Relaxed surfaces of CaTa2O6 (Pm-3)

Miller indices refer to the conventional cell with roughly a = 7.9 Å. A slab's termination, or an adsorbate's site, needn't be the most stable one. Unless it was free, the lattice is the bulk crystal's, which may come from another functional.

A (100) slab with H added as an adsorbate (4 Ca, 1 H, 24 O and 8 Ta atoms, net moment 1 μB), relaxed in r2SCAN with the first 15 atoms held:
37
Lattice="7.7808 0 0 0 7.7808 0 0 0 22.8008" pbc="T T F"
O 1.471 1.849 6.115
O 6.31 5.931 6.113
Ca 0.001 0 6.626
Ta 1.966 1.982 7.813
O 3.919 2.045 7.816
O 3.862 5.736 7.816
Ta 5.816 5.799 7.811
O 5.782 0.056 7.89
O 2 7.725 7.891
O 7.732 1.827 8.302
O 0.049 5.954 8.3
Ta 5.767 1.966 8.404
O 1.757 3.882 8.353
O 6.024 3.899 8.352
Ta 2.015 5.815 8.404
Ca 3.952 7.754 9.916
O 2.222 1.514 9.997
Ca 7.705 3.974 10.022
O 5.607 6.113 10
O 5.484 1.751 10.184
O 2.318 6.086 10.182
O 1.742 3.828 11.517
Ta 1.946 1.938 11.737
O 6.043 3.905 11.805
Ta 5.847 5.899 11.795
O 0.008 5.942 12.016
O 0.051 1.765 12.1
O 5.545 0.01 12.263
Ta 5.909 1.967 12.398
Ta 1.927 5.618 12.356
O 3.699 2.218 12.514
O 4.038 5.552 12.481
O 2.349 7.72 12.484
H 3.239 0.007 12.868
Ca 4.013 3.865 14.01
O 1.996 4.958 14.024
O 5.787 2.42 14.129

A (100) slab with H added as an adsorbate (4 Ca, 1 H, 24 O and 8 Ta atoms, net moment 1 μB), relaxed in r2SCAN with the first 15 atoms held:
37
Lattice="7.7808 0 0 0 7.7808 0 0 0 22.8008" pbc="T T F"
O 1.471 1.849 6.115
O 6.31 5.931 6.113
Ca 0.001 0 6.626
Ta 1.966 1.982 7.813
O 3.919 2.045 7.816
O 3.862 5.736 7.816
Ta 5.816 5.799 7.811
O 5.782 0.056 7.89
O 2 7.725 7.891
O 7.732 1.827 8.302
O 0.049 5.954 8.3
Ta 5.767 1.966 8.404
O 1.757 3.882 8.353
O 6.024 3.899 8.352
Ta 2.015 5.815 8.404
Ca 3.913 7.746 9.669
O 2.278 1.567 9.982
Ca 7.744 3.978 10.039
O 5.62 6.208 9.975
O 5.425 1.717 10.186
O 2.316 6.056 10.182
Ta 1.904 1.865 11.726
O 0.037 2.166 11.72
O 5.689 3.978 11.842
O 0.039 5.644 11.85
Ta 5.872 5.965 11.758
O 2.223 3.765 11.949
Ta 5.983 1.984 12.332
O 1.805 0.042 12.431
O 6.015 0.021 12.371
Ta 1.945 5.866 12.39
O 4.011 5.967 12.393
O 3.784 1.689 12.626
H 3.787 0.843 13.1
Ca 3.962 3.951 13.613
O 5.843 2.503 14.035
O 2.08 5.339 14.087

A (100) slab with H added as an adsorbate (4 Ca, 1 H, 24 O and 8 Ta atoms, net moment 1 μB), relaxed in r2SCAN with the first 15 atoms held:
37
Lattice="7.7808 0 0 0 7.7808 0 0 0 22.8008" pbc="T T F"
O 1.471 1.849 6.115
O 6.31 5.931 6.113
Ca 0.001 0 6.626
Ta 1.966 1.982 7.813
O 3.919 2.045 7.816
O 3.862 5.736 7.816
Ta 5.816 5.799 7.811
O 5.782 0.056 7.89
O 2 7.725 7.891
O 7.732 1.827 8.302
O 0.049 5.954 8.3
Ta 5.767 1.966 8.404
O 1.757 3.882 8.353
O 6.024 3.899 8.352
Ta 2.015 5.815 8.404
O 2.213 1.627 10.004
Ca 7.758 4.001 9.984
O 5.627 6.106 10.026
O 5.483 1.755 10.189
O 2.273 5.995 10.199
Ca 3.911 7.743 10.23
Ta 1.975 1.892 11.774
O 1.551 3.815 11.794
O 6.141 3.886 11.783
Ta 5.84 5.89 11.819
O 7.747 6.079 12.124
O 5.492 0.029 12.241
O 7.763 1.485 12.226
H 7.729 0.506 12.251
O 2.216 7.763 12.258
Ta 5.717 2.039 12.431
O 3.727 2.303 12.439
O 4.027 5.501 12.445
Ta 1.911 5.792 12.409
Ca 3.839 3.95 14.073
O 2.021 5.293 14.135
O 5.657 2.53 14.156

A (100) slab with H added as an adsorbate (4 Ca, 1 H, 24 O and 8 Ta atoms, net moment 1 μB), relaxed in r2SCAN with the first 15 atoms held:
37
Lattice="7.7808 0 0 0 7.7808 0 0 0 22.8008" pbc="T T F"
O 5.768 2.505 6.113
O 2.013 5.276 6.113
Ca 3.89 3.891 6.225
O 3.75 2.231 7.742
O 4.03 5.551 7.742
Ta 5.869 2.018 7.833
Ta 1.911 5.763 7.833
O 5.579 0.035 7.961
O 2.202 7.746 7.962
O 0.016 1.836 8.164
O 7.765 5.945 8.164
Ta 1.953 1.856 8.384
Ta 5.828 5.925 8.384
O 1.736 3.881 8.471
O 6.045 3.9 8.471
Ca 3.909 0.031 9.841
O 5.441 1.754 10.018
O 2.408 6.035 9.968
O 2.227 1.638 10.169
Ca 7.757 3.828 10.207
O 5.568 6.107 10.202
Ta 2.043 5.824 11.729
O 7.747 1.832 11.838
Ta 5.759 1.941 11.813
O 0.093 5.91 11.792
O 1.816 3.884 11.889
O 6.035 3.86 11.975
Ta 5.772 5.812 12.222
O 2.032 7.683 12.312
O 5.841 0.063 12.435
Ta 1.999 1.982 12.374
O 3.891 5.694 12.417
O 3.934 2.036 12.451
Ca 0.06 0.011 13.524
O 1.438 1.822 14.065
O 6.5 5.884 14.116
H 6.875 5.055 14.434

A (100) slab with H added as an adsorbate (4 Ca, 1 H, 24 O and 8 Ta atoms, net moment 1 μB), relaxed in r2SCAN with the first 15 atoms held:
37
Lattice="7.7808 0 0 0 7.7808 0 0 0 22.8008" pbc="T T F"
O 1.471 1.849 6.115
O 6.31 5.931 6.113
Ca 0.001 0 6.626
Ta 1.966 1.982 7.813
O 3.919 2.045 7.816
O 3.862 5.736 7.816
Ta 5.816 5.799 7.811
O 5.782 0.056 7.89
O 2 7.725 7.891
O 7.732 1.827 8.302
O 0.049 5.954 8.3
Ta 5.767 1.966 8.404
O 1.757 3.882 8.353
O 6.024 3.899 8.352
Ta 2.015 5.815 8.404
Ca 3.877 0.025 9.634
O 2.202 1.606 10.007
O 5.544 6.223 9.983
Ca 7.751 3.831 10.107
O 5.486 1.701 10.183
O 2.329 6.079 10.209
Ta 5.819 5.913 11.748
Ta 1.955 1.829 11.796
O 0.002 2.108 11.826
O 0.016 5.661 11.772
O 5.734 3.963 11.866
O 2.054 3.807 12.019
Ta 1.909 5.86 12.198
O 3.823 1.848 12.349
O 1.769 0.002 12.431
Ta 5.894 1.866 12.37
O 3.967 5.887 12.384
O 6.004 7.72 12.462
Ca 3.929 3.854 13.516
O 5.752 2.445 14.054
O 2.023 5.333 14.148
H 2.123 6.08 14.747

A (100) slab (4 Ca, 24 O and 8 Ta atoms), relaxed in r2SCAN with the first 15 atoms held:
36
Lattice="7.7808 0 0 0 7.7808 0 0 0 22.8008" pbc="T T F"
O 5.768 2.505 6.113
O 2.013 5.276 6.113
Ca 3.89 3.891 6.225
O 3.75 2.231 7.742
O 4.03 5.551 7.742
Ta 5.869 2.018 7.833
Ta 1.911 5.763 7.833
O 5.579 0.035 7.961
O 2.202 7.746 7.962
O 0.016 1.836 8.164
O 7.765 5.945 8.164
Ta 1.953 1.856 8.384
Ta 5.828 5.925 8.384
O 1.736 3.881 8.471
O 6.045 3.9 8.471
Ca 3.888 0 9.919
O 5.414 1.755 9.989
O 2.367 6.025 9.989
O 2.217 1.637 10.166
Ca 0 3.89 10.202
O 5.569 6.144 10.168
O 7.716 1.915 11.809
Ta 5.734 1.959 11.764
Ta 2.049 5.821 11.765
O 0.07 5.865 11.815
O 1.833 3.887 11.891
O 5.953 3.893 11.887
O 5.846 0.082 12.307
O 1.943 7.698 12.305
Ta 1.959 1.977 12.377
O 3.913 1.998 12.421
O 3.871 5.78 12.425
Ta 5.822 5.803 12.377
Ca 0.002 7.778 13.606
O 1.402 1.823 14.063
O 6.38 5.955 14.063

A (100) slab (12 Ca, 72 O and 24 Ta atoms), relaxed in r2SCAN with the first 42 atoms held:
108
Lattice="7.7808 0 0 0 7.7808 0 0 0 38.3625" pbc="T T F"
Ca 0 0 15.291
O 1.732 2.138 15.291
O 6.049 2.138 15.291
Ca 3.89 3.89 15.291
O 1.732 5.643 15.291
O 6.049 5.643 15.291
O 2.138 0 17.023
O 5.643 0 17.023
O 3.89 2.253 16.982
O 3.89 5.528 16.982
Ta 1.951 1.951 17.242
Ta 5.829 1.951 17.242
Ta 1.951 5.829 17.242
Ta 5.829 5.829 17.242
O 0 1.732 17.429
O 0 6.049 17.429
O 1.691 3.89 17.544
O 6.09 3.89 17.544
Ca 3.89 0 19.181
O 2.253 1.691 19.181
O 5.528 1.691 19.181
Ca 0 3.89 19.181
O 2.253 6.09 19.181
O 5.528 6.09 19.181
O 1.691 3.89 20.819
O 6.09 3.89 20.819
O 0 1.732 20.934
O 0 6.049 20.934
Ta 1.951 1.951 21.12
Ta 5.829 1.951 21.12
Ta 1.951 5.829 21.12
Ta 5.829 5.829 21.12
O 2.138 0 21.339
O 5.643 0 21.339
O 3.89 2.253 21.381
O 3.89 5.528 21.381
Ca 0 0 23.072
O 1.732 2.138 23.072
O 6.049 2.138 23.072
Ca 3.89 3.89 23.072
O 1.732 5.643 23.072
O 6.049 5.643 23.072
O 5.709 2.45 7.44
O 2.072 5.331 7.44
Ca 3.89 3.89 7.894
O 1.813 0.038 8.979
O 5.968 7.743 8.979
O 3.814 1.885 9.149
Ta 5.862 1.893 9.128
Ta 1.919 5.888 9.128
O 3.967 5.896 9.149
Ta 1.939 1.849 9.627
O 7.778 2.098 9.601
O 2.025 3.799 9.565
O 5.756 3.982 9.565
O 0.003 5.683 9.601
Ta 5.842 5.932 9.627
Ca 0 3.89 11.147
O 2.182 1.578 11.417
O 5.57 1.7 11.365
O 2.211 6.081 11.365
O 5.598 6.203 11.417
Ca 3.89 0 11.659
O 1.605 3.861 12.969
O 6.176 3.92 12.969
O 0.001 1.613 13.235
Ta 5.841 1.963 13.236
Ta 1.939 5.818 13.236
O 7.779 6.168 13.235
Ta 1.922 1.958 13.411
Ta 5.859 5.823 13.411
O 2.231 0.003 13.528
O 3.875 2.286 13.543
O 3.906 5.494 13.543
O 5.55 7.778 13.528
O 3.887 2.289 24.79
O 3.894 5.492 24.79
O 5.555 0.017 24.864
O 2.226 7.764 24.864
Ta 5.857 1.952 24.951
Ta 1.924 5.829 24.951
O 7.766 1.617 25.145
Ta 1.942 1.98 25.128
Ta 5.839 5.8 25.128
O 0.015 6.164 25.145
O 1.599 3.91 25.387
O 6.181 3.87 25.387
Ca 3.89 0 26.701
O 5.43 1.723 26.943
O 2.351 6.058 26.943
O 2.197 1.687 26.997
O 5.584 6.094 26.997
Ca 0 3.89 27.234
O 7.694 1.913 28.735
Ta 5.729 1.955 28.729
Ta 2.052 5.826 28.729
O 0.087 5.868 28.735
O 1.834 3.89 28.795
O 5.947 3.891 28.795
O 5.829 0.087 29.221
Ta 1.98 1.967 29.224
Ta 5.801 5.814 29.224
O 1.952 7.694 29.221
O 3.917 2.022 29.376
O 3.864 5.759 29.376
Ca 0 0 30.5
O 1.404 1.825 30.91
O 6.376 5.956 30.91

A (110) slab (12 Ca, 72 O and 24 Ta atoms), relaxed in r2SCAN with the first 45 atoms held:
108
Lattice="7.7808 0 0 0 11.0038 0 0 0 31.2389" pbc="T T F"
O 2.253 3.946 12.681
O 5.528 3.946 12.681
O 1.732 9.492 12.725
O 6.049 9.492 12.725
O 2.138 1.225 13.012
O 5.643 1.225 13.012
O 1.691 6.66 13.079
O 6.09 6.66 13.079
O 3.89 8.215 13.839
O 0 2.737 13.95
Ca 0 0 14.237
Ta 1.951 2.76 14.237
Ta 5.829 2.76 14.237
Ca 0 5.502 14.237
Ta 1.951 8.244 14.237
Ta 5.829 8.244 14.237
O 0 8.267 14.524
O 3.89 2.788 14.634
O 1.691 4.344 15.395
O 6.09 4.344 15.395
O 2.138 9.779 15.462
O 5.643 9.779 15.462
O 1.732 1.512 15.748
O 6.049 1.512 15.748
O 2.253 7.057 15.792
O 5.528 7.057 15.792
Ta 1.951 0 16.996
Ta 5.829 0 16.996
O 3.89 0.397 17.025
Ca 3.89 2.751 16.988
O 3.89 5.104 16.95
Ta 1.951 5.502 16.979
Ta 5.829 5.502 16.979
O 0 5.789 17.002
Ca 3.89 8.253 16.988
O 0 10.717 16.973
O 1.732 3.99 18.227
O 6.049 3.99 18.227
O 2.253 9.448 18.183
O 5.528 9.448 18.183
O 2.138 6.727 18.514
O 5.643 6.727 18.514
O 1.691 1.158 18.581
O 6.09 1.158 18.581
O 3.89 2.713 19.341
O 1.669 1.284 7.694
O 6.112 1.284 7.694
O 1.679 6.674 7.775
O 6.102 6.674 7.775
O 3.89 2.969 8.444
O 0 8.686 8.379
Ca 0 10.953 8.398
O 0 3.183 8.64
Ta 2 2.647 8.807
Ta 5.781 2.647 8.807
Ca 0 5.421 8.767
Ta 1.918 8.106 8.808
Ta 5.863 8.106 8.808
O 3.89 8.395 8.765
O 1.998 4.508 9.843
O 5.783 4.508 9.843
O 1.762 10.015 9.805
O 6.019 10.015 9.805
O 2.161 1.698 10.395
O 5.62 1.698 10.395
O 1.837 7.26 10.446
O 5.943 7.26 10.446
Ta 1.906 10.933 11.445
Ta 5.875 10.933 11.445
O 0 5.321 11.5
Ta 1.969 5.449 11.492
Ta 5.812 5.449 11.492
O 3.89 5.902 11.51
Ca 3.89 8.24 11.494
O 3.89 10.73 11.468
O 0 0.288 11.627
Ca 3.89 2.442 11.772
Ca 0 5.188 19.504
O 0 8.354 19.534
Ca 0 10.788 19.497
Ta 1.96 2.657 19.78
Ta 5.821 2.657 19.78
Ta 1.969 8.189 19.775
Ta 5.811 8.189 19.775
O 0 2.81 19.957
O 3.89 8.38 20.088
O 1.993 4.457 20.788
O 5.788 4.457 20.788
O 1.772 10.01 20.795
O 6.009 10.01 20.795
O 2.155 1.765 21.425
O 5.626 1.765 21.425
O 1.863 7.231 21.393
O 5.918 7.231 21.393
Ta 1.942 5.36 22.398
Ta 5.839 5.36 22.398
Ta 1.908 10.873 22.429
Ta 5.873 10.873 22.429
Ca 3.89 8.205 22.55
O 0 5.567 22.581
O 0 0.271 22.712
O 3.89 5.973 22.654
O 3.89 0.359 22.782
Ca 3.89 2.638 22.88
O 2.168 9.431 23.445
O 5.613 9.431 23.445
O 2.236 4.01 23.54
O 5.545 4.01 23.54

A (111) slab (20 Ca, 120 O and 40 Ta atoms), relaxed in r2SCAN with the first 68 atoms held:
180
Lattice="11.0038 0 0 5.5019 9.5295 0 0 0 37.5048" pbc="T T F"
O 9.846 5.226 14.291
O 12.559 5.914 14.291
O 10.606 7.92 14.291
O 3.99 0.889 14.494
O 8.238 3.011 14.494
O 4.277 5.629 14.494
Ta 0 0 15.373
Ta 8.262 4.77 15.387
Ta 13.746 4.77 15.387
Ta 11.004 9.519 15.387
O 12.162 3.888 16.182
O 8.29 6.582 16.182
O 12.559 8.588 16.182
O 5.789 1.597 16.495
O 10.717 1.58 16.518
O 3.99 3.718 16.495
O 6.727 4.215 16.495
O 15.281 8.491 16.518
O 7.014 8.988 16.518
O 9.448 4.118 16.831
O 13.717 6.124 16.831
O 9.846 8.818 16.831
Ta 5.502 3.177 17.64
Ta 11.004 3.187 17.626
Ta 8.262 7.936 17.626
Ta 13.746 7.936 17.626
O 8.267 0.166 18.518
O 1.512 2.287 18.518
O 6.727 7.077 18.518
O 11.401 4.786 18.722
O 9.448 6.792 18.722
O 12.162 7.48 18.722
Ca 0 0 18.752
Ca 5.502 0 18.752
O 4.344 2.049 18.783
O 7.057 2.737 18.783
O 5.104 4.743 18.783
Ca 2.751 4.765 18.752
Ca 8.253 4.765 18.752
O 9.779 2.453 18.987
O 14.994 7.242 18.987
O 8.238 9.364 18.987
Ta 2.76 1.593 19.879
Ta 8.244 1.593 19.879
Ta 5.502 6.343 19.879
Ta 11.004 6.353 19.865
O 6.66 0.712 20.674
O 2.788 3.406 20.674
O 7.057 5.412 20.674
O 9.492 0.542 20.987
O 1.225 1.038 20.987
O 9.779 5.315 21.01
O 12.515 5.811 21.01
O 5.789 7.95 20.987
O 10.717 7.933 21.01
O 3.946 0.941 21.323
O 8.215 2.947 21.323
O 4.344 5.641 21.323
Ta 0 0 22.132
Ta 5.502 0.01 22.118
Ta 2.76 4.76 22.118
Ta 8.244 4.76 22.118
O 12.229 3.9 23.011
O 8.267 6.519 23.011
O 12.515 8.64 23.011
O 5.899 1.61 23.214
O 3.946 3.616 23.214
O 6.66 4.304 23.214
O 3.107 4.638 7.206
O 0.227 0.152 7.399
O 7.599 4.509 7.472
Ca 5.309 4.684 7.692
O 4.149 0.852 7.977
O 5.687 6.808 8.086
Ca 1.959 1.359 8.281
O 11.551 5.491 8.289
Ta 5.589 8.486 8.734
Ta 13.194 4.867 8.755
Ta 8.217 4.853 9.122
O 12.192 8.83 9.071
Ta 5.273 0.446 9.34
Ca 8.561 1.258 9.49
O 12.471 3.24 9.494
O 9.436 3.505 9.612
O 4.103 4.012 9.609
O 8.753 6.601 9.611
O 14.871 8.614 9.561
O 7.255 8.902 9.579
O 6.236 2.018 9.78
Ca 11.022 6.819 9.943
O 10.82 1.287 10.04
O 13.497 6.353 9.979
O 6.711 4.548 10.109
O 9.839 8.885 10.504
Ta 11.002 2.919 10.841
Ta 5.25 3.404 10.94
Ta 13.759 7.942 11.035
Ta 8.143 7.948 11.087
O 8.106 0.319 11.55
O 6.538 7.053 11.621
O 4.03 2.085 11.709
O 11.09 5.011 11.687
O 12.13 7.539 11.986
O 12.253 2.541 12.228
O 9.589 2.579 12.192
O 4.989 4.736 12.238
O 9.268 6.966 12.291
O 6.644 2.67 12.376
O 14.904 7.407 12.369
O 7.969 9.362 12.367
Ta 8.077 1.659 13.048
Ta 2.735 1.654 13.134
Ta 10.97 6.292 13.134
Ta 5.536 6.374 13.164
O 6.83 0.528 14.045
O 3.024 3.347 14.05
O 6.997 5.448 13.996
O 9.543 0.559 14.165
Ca 10.807 2.947 14.233
O 5.904 7.959 14.225
Ca 13.727 8.054 14.334
O 1.277 1.105 14.376
Ca 5.458 3.353 14.364
Ca 8.306 8.111 14.359
Ca 8.199 1.419 23.146
Ca 11.048 6.176 23.141
O 15.229 8.425 23.129
Ca 2.778 1.476 23.17
O 10.602 1.57 23.28
Ca 5.699 6.582 23.272
O 6.963 8.97 23.34
O 9.509 4.082 23.508
O 13.482 6.183 23.455
O 9.675 9.001 23.46
Ta 10.97 3.155 24.34
Ta 5.536 3.238 24.371
Ta 13.771 7.876 24.371
Ta 8.429 7.87 24.457
O 8.537 0.168 25.138
O 1.601 2.123 25.136
O 9.862 6.859 25.129
O 7.237 2.563 25.214
O 11.517 4.794 25.267
O 4.252 6.989 25.277
O 6.916 6.95 25.313
O 4.375 1.99 25.519
O 5.416 4.519 25.818
O 12.476 7.445 25.796
O 9.968 2.477 25.883
O 8.399 9.211 25.955
Ta 8.363 1.582 26.417
Ta 2.747 1.587 26.47
Ta 11.256 6.126 26.565
Ta 5.504 6.611 26.664
O 6.667 0.644 27.001
O 9.795 4.982 27.396
O 3.009 3.177 27.526
O 5.686 8.242 27.465
Ca 5.483 2.71 27.562
O 10.27 7.512 27.725
O 9.251 0.628 27.926
O 1.635 0.916 27.944
O 7.752 2.929 27.893
O 12.402 5.518 27.896
O 7.07 6.024 27.893
O 4.034 6.289 28.01
Ca 7.945 8.271 28.015
Ta 11.233 9.084 28.165
O 4.313 0.699 28.434
Ta 8.289 4.677 28.383
Ta 3.312 4.662 28.75
Ta 10.916 1.043 28.771
O 4.955 4.038 29.216
Ca 14.546 8.171 29.224
O 10.818 2.721 29.419
O 12.356 8.677 29.528
Ca 11.197 4.845 29.812
O 8.907 5.02 30.032
O 16.279 9.377 30.106
O 13.399 4.892 30.299

A (110) slab (8 Ca, 48 O and 16 Ta atoms), relaxed in r2SCAN+rVV10 with the first 28 atoms held:
72
Lattice="7.7611 0 0 0 10.9759 0 0 0 25.6934" pbc="T T F"
O 0 5.185 11.449
O 3.881 10.573 11.429
Ta 1.946 0 11.458
Ta 5.815 0 11.458
O 0 0.302 11.483
Ca 3.881 2.744 11.466
Ta 1.946 5.488 11.474
Ta 5.815 5.488 11.474
O 3.881 5.891 11.504
Ca 3.881 8.232 11.466
O 2.252 3.933 12.655
O 5.509 3.933 12.655
O 1.714 9.461 12.695
O 6.047 9.461 12.695
O 2.142 1.212 12.998
O 5.619 1.212 12.998
O 1.682 6.64 13.059
O 6.08 6.64 13.059
O 3.881 8.195 13.807
O 0 2.727 13.908
Ca 0 0 14.21
Ta 1.946 2.752 14.21
Ta 5.815 2.752 14.21
Ca 0 5.488 14.21
Ta 1.946 8.224 14.21
Ta 5.815 8.224 14.21
O 0 8.249 14.513
O 3.881 2.781 14.614
O 1.632 1.28 7.679
O 6.129 1.28 7.679
O 1.667 6.7 7.778
O 6.094 6.7 7.778
O 3.881 2.965 8.403
O 0 8.709 8.394
O 0 3.234 8.599
Ca 0 10.951 8.585
Ta 1.98 2.664 8.749
Ta 5.781 2.664 8.749
Ca 0 5.465 8.77
Ta 1.906 8.133 8.819
Ta 5.855 8.133 8.819
O 3.881 8.365 8.805
O 2.052 4.498 9.844
O 5.709 4.498 9.844
O 1.801 10.014 9.803
O 5.96 10.014 9.803
O 2.165 1.724 10.35
O 5.596 1.724 10.35
O 1.779 7.256 10.449
O 5.983 7.256 10.449
O 2.031 9.994 15.242
O 5.73 9.994 15.242
O 1.799 4.526 15.254
O 5.962 4.526 15.254
O 1.778 1.762 15.835
O 5.983 1.762 15.835
O 2.166 7.284 15.871
O 5.595 7.284 15.871
Ta 1.925 5.423 16.882
Ta 5.836 5.423 16.882
Ta 1.956 10.893 16.854
Ta 5.805 10.893 16.854
O 0 0.054 16.962
Ca 3.881 2.767 16.989
O 3.881 0.554 17.11
O 0 5.808 17.065
O 3.881 5.898 17.266
Ca 3.881 8.179 17.265
O 2.155 3.979 17.907
O 5.606 3.979 17.907
O 2.246 9.546 18.001
O 5.515 9.546 18.001

A (111) slab (12 Ca, 72 O and 24 Ta atoms), relaxed in r2SCAN+rVV10 with the first 42 atoms held:
108
Lattice="10.9759 0 0 5.4879 9.5054 0 0 0 28.4902" pbc="T T F"
O 4.276 2.119 12.018
O 7.003 2.643 12.018
O 5.185 4.743 12.018
O 11.278 4.762 11.991
O 9.461 6.862 11.991
O 12.188 7.386 11.991
O 9.824 2.46 12.334
O 14.909 7.278 12.334
O 8.195 9.273 12.334
Ta 2.736 1.58 13.122
Ta 8.24 1.58 13.122
Ta 5.488 6.346 13.122
Ta 10.976 6.337 13.135
O 6.7 0.719 13.998
O 2.761 3.343 13.998
O 7.003 5.443 13.998
O 9.421 0.432 14.215
O 1.152 1.131 14.215
Ca 5.488 3.168 14.245
Ca 10.976 3.168 14.245
O 5.891 7.943 14.215
Ca 8.232 7.921 14.245
Ca 13.72 7.921 14.245
O 9.824 5.206 14.276
O 12.531 5.905 14.276
O 10.573 7.9 14.276
O 3.973 0.894 14.492
O 8.215 2.994 14.492
O 4.276 5.617 14.492
Ta 0 0 15.355
Ta 8.24 4.757 15.369
Ta 13.712 4.757 15.369
Ta 10.976 9.496 15.369
O 12.128 3.877 16.156
O 8.269 6.57 16.156
O 12.531 8.564 16.156
O 5.79 1.594 16.472
O 10.673 1.574 16.499
O 3.973 3.694 16.472
O 6.7 4.218 16.472
O 15.252 8.456 16.499
O 7.003 8.98 16.499
O 3.205 4.599 7.213
O 0.386 0.3 7.37
O 7.692 4.595 7.351
O 4.332 0.477 7.687
Ca 5.384 4.856 7.803
Ca 2.274 1.36 8.018
O 11.622 5.479 8.343
O 5.743 7.008 8.262
Ta 13.236 4.74 8.757
Ta 5.612 8.739 8.792
Ta 8.262 4.883 9.02
Ta 5.413 0.203 9.119
O 12.404 3.101 9.306
O 12.287 8.459 9.283
O 8.752 6.66 9.459
O 14.793 8.668 9.516
O 6.199 1.838 9.594
O 4.113 3.702 9.574
O 7.33 9.064 9.598
O 9.48 3.599 9.697
Ca 8.475 1.398 9.836
O 6.685 4.491 9.856
O 13.666 6.136 10.042
O 10.709 1.219 10.051
Ca 10.995 6.622 10.073
O 9.868 8.962 10.407
Ta 11.072 2.856 10.822
Ta 5.37 3.249 10.9
Ta 13.765 7.838 10.915
Ta 8.176 7.95 10.962
O 8.184 0.158 11.708
O 6.651 7.098 11.668
O 1.552 2.302 11.833
O 9.424 4.035 16.657
O 13.768 6.179 16.782
O 9.813 8.744 16.822
Ta 8.287 7.892 17.528
Ta 5.606 3.088 17.59
Ta 13.675 8.004 17.575
Ta 10.88 3.481 17.668
O 6.596 6.881 18.083
O 8.286 0.201 18.448
O 11.242 5.118 18.439
Ca 5.469 9.22 18.417
O 4.291 1.846 18.634
Ca 13.477 4.939 18.654
O 12.472 2.738 18.794
O 6.863 2.635 18.916
O 4.777 4.499 18.896
O 9.134 6.778 18.892
O 12.646 7.175 18.975
O 7.712 9.182 19.032
O 9.547 3.236 19.184
O 15.153 7.384 19.208
Ta 5.563 6.134 19.372
Ta 2.714 1.454 19.47
Ta 8.716 1.597 19.733
Ta 10.852 7.104 19.698
O 10.33 0.858 20.148
O 10.721 8.834 20.228
Ca 8.702 4.977 20.472
Ca 5.592 1.481 20.688
O 6.644 5.86 20.803
O 3.284 1.742 21.139
O 10.59 6.037 21.12
O 7.771 1.738 21.277

A (100) slab (8 Ca, 48 O and 16 Ta atoms), relaxed in r2SCAN+rVV10 with the first 30 atoms held:
72
Lattice="7.7611 0 0 0 7.7611 0 0 0 30.5422" pbc="T T F"
O 1.682 3.881 13.019
O 6.08 3.881 13.019
O 0 1.714 13.129
O 0 6.047 13.129
Ta 1.946 1.946 13.325
Ta 5.815 1.946 13.325
Ta 1.946 5.815 13.325
Ta 5.815 5.815 13.325
O 2.142 0 13.557
O 5.619 0 13.557
O 3.881 2.252 13.59
O 3.881 5.509 13.59
Ca 0 0 15.271
O 1.714 2.142 15.271
O 6.047 2.142 15.271
Ca 3.881 3.881 15.271
O 1.714 5.619 15.271
O 6.047 5.619 15.271
O 2.142 0 16.986
O 5.619 0 16.986
O 3.881 2.252 16.953
O 3.881 5.509 16.953
Ta 1.946 1.946 17.217
Ta 5.815 1.946 17.217
Ta 1.946 5.815 17.217
Ta 5.815 5.815 17.217
O 0 1.714 17.413
O 0 6.047 17.413
O 1.682 3.881 17.523
O 6.08 3.881 17.523
O 5.748 2.539 7.493
Ca 3.881 3.881 7.504
O 2.013 5.222 7.493
O 3.711 2.208 9.014
O 4.05 5.553 9.014
O 5.588 0.025 9.185
Ta 5.811 2.013 9.221
Ta 1.951 5.748 9.221
O 2.173 7.736 9.185
O 7.759 1.846 9.49
O 0.003 5.916 9.49
Ta 1.919 1.839 9.606
Ta 5.842 5.922 9.606
O 1.752 3.817 9.77
O 6.009 3.945 9.77
Ca 0 3.881 11.33
Ca 3.881 0 11.428
O 2.247 1.608 11.398
O 5.491 1.725 11.389
O 2.27 6.036 11.389
O 5.515 6.153 11.398
Ca 3.881 0 19.003
O 5.378 1.718 19.13
O 2.384 6.043 19.13
O 2.224 1.666 19.15
O 5.537 6.095 19.15
Ca 0 3.881 19.267
O 7.663 1.834 20.879
Ta 5.723 1.973 20.916
O 1.76 3.87 20.891
O 6.001 3.891 20.891
Ta 2.038 5.788 20.916
O 0.099 5.928 20.879
O 5.713 0.089 21.346
Ta 1.997 1.961 21.325
Ta 5.764 5.8 21.325
O 2.048 7.672 21.346
O 3.917 2.117 21.564
O 3.844 5.644 21.564
Ca 0 0 22.573
O 1.392 1.807 23.006
O 6.369 5.954 23.006
